Relaxed crystal structures

AgZn2InTe4 (I-4), relaxed in r2SCAN+rVV10:
{"group": "I-4", "cell": {"a": 6.269, "c": 12.467}, "sites": [["Ag", "2a", 0, 0, 0], ["Zn", "2b", 0, 0, 0.5], ["Zn", "2c", 0, 0.5, 0.25], ["In", "2d", 0, 0.5, 0.75], ["Te", "8g", 0.2301, 0.2528, 0.3773]]}

MgCdZn2Te4 (I-4), relaxed in r2SCAN+rVV10:
{"group": "I-4", "cell": {"a": 6.308, "c": 12.437}, "sites": [["Mg", "2a", 0, 0, 0], ["Zn", "2b", 0, 0, 0.5], ["Zn", "2c", 0, 0.5, 0.25], ["Cd", "2d", 0, 0.5, 0.75], ["Te", "8g", 0.2283, 0.253, 0.3764]]}

Li2InGaTe4 (I-4), relaxed in r2SCAN+rVV10:
{"group": "I-4", "cell": {"a": 6.393, "c": 12.166}, "sites": [["Li", "2a", 0, 0, 0], ["Li", "2c", 0, 0.5, 0.25], ["Ga", "2b", 0, 0, 0.5], ["In", "2d", 0, 0.5, 0.75], ["Te", "8g", 0.2361, 0.2461, 0.3801]]}

NaLiInGaTe4 (I-4), relaxed in r2SCAN+rVV10:
{"group": "I-4", "cell": {"a": 6.803, "c": 11.52}, "sites": [["Na", "2a", 0, 0, 0], ["Li", "2c", 0, 0.5, 0.25], ["Ga", "2b", 0, 0, 0.5], ["In", "2d", 0, 0.5, 0.75], ["Te", "8g", 0.2245, 0.2251, 0.3731]]}

NaAgGa2Te4 (I-4), relaxed in r2SCAN:
{"group": "I-4", "cell": {"a": 6.652, "c": 11.72}, "sites": [["Na", "2a", 0, 0, 0], ["Ag", "2c", 0, 0.5, 0.25], ["Ga", "2b", 0, 0, 0.5], ["Ga", "2d", 0, 0.5, 0.75], ["Te", "8g", 0.2395, 0.2143, 0.3699]]}

LiAgGa2Te4 (I-4), relaxed in r2SCAN+rVV10:
{"group": "I-4", "cell": {"a": 6.326, "c": 11.893}, "sites": [["Ag", "2a", 0, 0, 0], ["Li", "2c", 0, 0.5, 0.25], ["Ga", "2b", 0, 0, 0.5], ["Ga", "2d", 0, 0.5, 0.75], ["Te", "8g", 0.2464, 0.2334, 0.3728]]}
